Relaxed structures: In0.75Ga0.25As0.0625P0.3125Sb0.625/In0.625Ga0.375As0.25Sb0.75 on Al0.75Ga0.25Sb(110)

Each layer is strained to the substrate's lattice, and an alloy is one quasirandom cell.

Bulk In0.75Ga0.25As0.0625P0.3125Sb0.625, strained in its (110) plane (1 As, 4 Ga, 12 In, 5 P and 10 Sb atoms), relaxed in r2SCAN+rVV10:
32
Lattice="8.6988 0 0 0 12.302 0 0 0 8.807" pbc="T T T"
In 0.02 6.395 1.091
P 6.589 10.696 1.138
In 4.492 12.134 1.128
Sb 6.554 4.665 1.165
Sb 2.159 10.638 1.219
Sb 2.107 4.501 1.25
In 4.297 6.266 1.313
In 8.606 12.264 1.282
In 6.686 2.955 3.34
As 0.081 7.87 3.318
P 4.287 7.881 3.315
Ga 2.23 9.124 3.336
In 6.503 9.315 3.322
P 0.029 1.425 3.411
Sb 4.302 1.47 3.384
Ga 1.98 2.852 3.361
In 4.296 6.282 5.304
Ga 8.587 12.259 5.322
Sb 2.108 4.563 5.385
Sb 6.553 4.722 5.444
Sb 2.165 10.795 5.37
P 6.577 10.864 5.433
Ga 4.509 12.138 5.447
In 0.02 6.411 5.527
Sb 4.401 1.338 7.603
Sb 8.655 1.34 7.614
In 2.181 3.003 7.689
In 6.52 3.113 7.678
Sb 4.37 7.736 7.703
P 8.646 7.782 7.701
In 2.024 9.222 7.658
In 6.647 9.419 7.662

Bulk In0.625Ga0.375As0.25Sb0.75, strained in its (110) plane (4 As, 6 Ga, 10 In and 12 Sb atoms), relaxed in r2SCAN+rVV10:
32
Lattice="8.6988 0 0 0 12.302 0 0 0 8.9654" pbc="T T T"
Sb 2.226 10.63 1.139
Ga 4.297 12.23 1.144
In 0.043 0.061 1.208
As 2.154 4.788 1.17
As 6.554 4.827 1.172
Ga 4.327 6.068 1.151
Ga 0.038 6.152 1.208
Sb 6.461 10.808 1.151
Sb 4.332 1.483 3.233
In 2.124 3.148 3.227
In 6.567 3.151 3.233
As 0.1 7.63 3.217
As 0.008 1.618 3.322
Sb 4.269 7.555 3.345
Ga 2.111 9.073 3.299
In 6.601 9.081 3.302
In 0.054 0.106 5.493
In 0.032 6.28 5.502
Sb 2.243 4.623 5.587
Sb 6.452 4.687 5.583
Ga 4.314 6.176 5.59
Sb 2.131 10.523 5.564
Sb 6.567 10.708 5.556
In 4.298 12.286 5.596
Sb 0.005 1.598 7.862
Sb 4.271 7.548 7.869
Ga 2.187 9.168 7.881
In 6.512 9.2 7.88
Sb 4.334 1.485 7.988
In 2.192 3.252 8.008
In 6.5 3.259 8
Sb 0.081 7.628 7.967

A superlattice of the two layers (10 As, 20 Ga, 44 In, 10 P and 44 Sb atoms), relaxed in r2SCAN:
128
Lattice="8.6988 0 0 0 12.302 0 0 0 35.5449" pbc="T T T"
Sb 2.184 10.552 1.072
Sb 6.515 4.648 1.16
In 4.446 12.168 1.158
In 0.05 6.26 1.347
In 4.275 6.284 1.334
P 6.545 10.742 1.27
In 8.64 12.216 1.301
Sb 2.157 4.457 1.411
In 6.677 2.91 3.33
P 4.285 7.882 3.344
Ga 2.23 9.128 3.301
P 0.029 1.373 3.446
As 0.072 7.885 3.431
In 6.489 9.321 3.412
Sb 4.295 1.425 3.467
Ga 1.984 2.786 3.466
In 4.299 6.254 5.314
Sb 2.103 4.548 5.444
Sb 6.562 4.692 5.445
Sb 2.163 10.774 5.378
Ga 8.583 12.239 5.378
P 6.58 10.841 5.52
Ga 4.513 12.104 5.526
In 0.019 6.399 5.618
Sb 8.653 1.346 7.647
Sb 4.403 1.327 7.669
In 2.187 2.994 7.745
In 6.514 3.12 7.719
Sb 4.372 7.693 7.726
In 2.033 9.193 7.681
In 6.641 9.38 7.717
P 8.65 7.758 7.79
Sb 6.554 4.637 10.048
In 0.021 6.374 9.984
P 6.586 10.688 9.964
In 4.49 12.12 10.003
Sb 2.109 4.481 10.11
Sb 2.159 10.614 10.062
In 8.607 12.245 10.101
In 4.296 6.248 10.159
P 4.29 7.889 12.142
In 6.504 9.323 12.135
P 0.028 1.384 12.241
Ga 1.977 2.803 12.193
In 6.687 2.924 12.239
As 0.073 7.864 12.204
Ga 2.225 9.125 12.208
Sb 4.3 1.432 12.277
In 4.3 6.26 14.094
Sb 2.129 4.547 14.162
P 6.574 10.859 14.239
Ga 8.599 12.253 14.177
Sb 2.166 10.752 14.3
Sb 6.54 4.683 14.357
In 0.032 6.356 14.386
Ga 4.499 12.147 14.385
In 6.656 9.262 16.322
Sb 8.682 1.476 16.383
Sb 4.364 7.619 16.543
Sb 4.37 1.381 16.569
In 2.199 3.141 16.551
P 8.671 7.654 16.61
In 2.032 9.153 16.609
In 6.509 3.186 16.7
As 2.13 4.82 18.605
Ga 0.011 6.266 18.605
Ga 4.353 6.062 18.703
Sb 6.5 10.772 18.662
Ga 4.335 12.203 18.727
In 0.009 0.124 18.82
As 6.583 4.844 18.753
Sb 2.193 10.718 18.911
In 2.128 3.227 20.724
As 0.109 7.624 20.728
Sb 4.345 1.539 20.76
In 6.577 3.213 20.838
In 6.604 9.062 20.836
As 0.013 1.692 20.911
Sb 4.259 7.542 20.915
Ga 2.105 9.072 20.952
In 0.04 6.283 23.028
In 4.296 0.018 23.117
In 0.056 0.126 23.051
Sb 2.254 4.63 23.14
Sb 6.563 10.726 23.081
Sb 6.444 4.727 23.18
Ga 4.305 6.21 23.184
Sb 2.135 10.546 23.177
Sb 0.001 1.593 25.441
In 6.52 9.248 25.445
Sb 4.338 1.492 25.523
Sb 4.271 7.595 25.452
Sb 0.081 7.654 25.497
Ga 2.179 9.202 25.478
In 2.188 3.251 25.568
In 6.504 3.263 25.562
Ga 4.302 12.245 27.647
As 2.153 4.805 27.69
As 6.554 4.854 27.67
Ga 4.328 6.089 27.678
Ga 0.035 6.175 27.705
Sb 2.224 10.655 27.688
Sb 6.462 10.81 27.733
In 0.039 0.082 27.777
Sb 4.33 1.526 29.714
In 6.568 3.182 29.716
As 0.099 7.633 29.73
In 2.126 3.205 29.788
Ga 2.106 9.07 29.815
As 0.01 1.663 29.879
Sb 4.257 7.546 29.896
In 6.596 9.075 29.905
In 0.028 0.113 32.026
In 0.023 6.321 32.037
Sb 2.114 10.561 32.024
In 4.312 12.256 32.015
Sb 6.458 4.723 32.05
Sb 2.234 4.653 32.187
Ga 4.322 6.211 32.179
Sb 6.571 10.688 32.184
In 6.516 3.171 34.348
Ga 2.16 9.232 34.329
Sb 4.363 1.432 34.389
Sb 4.278 7.687 34.405
Sb 8.679 1.459 34.484
In 2.178 3.12 34.519
Sb 0.065 7.714 34.475
In 6.532 9.354 34.658
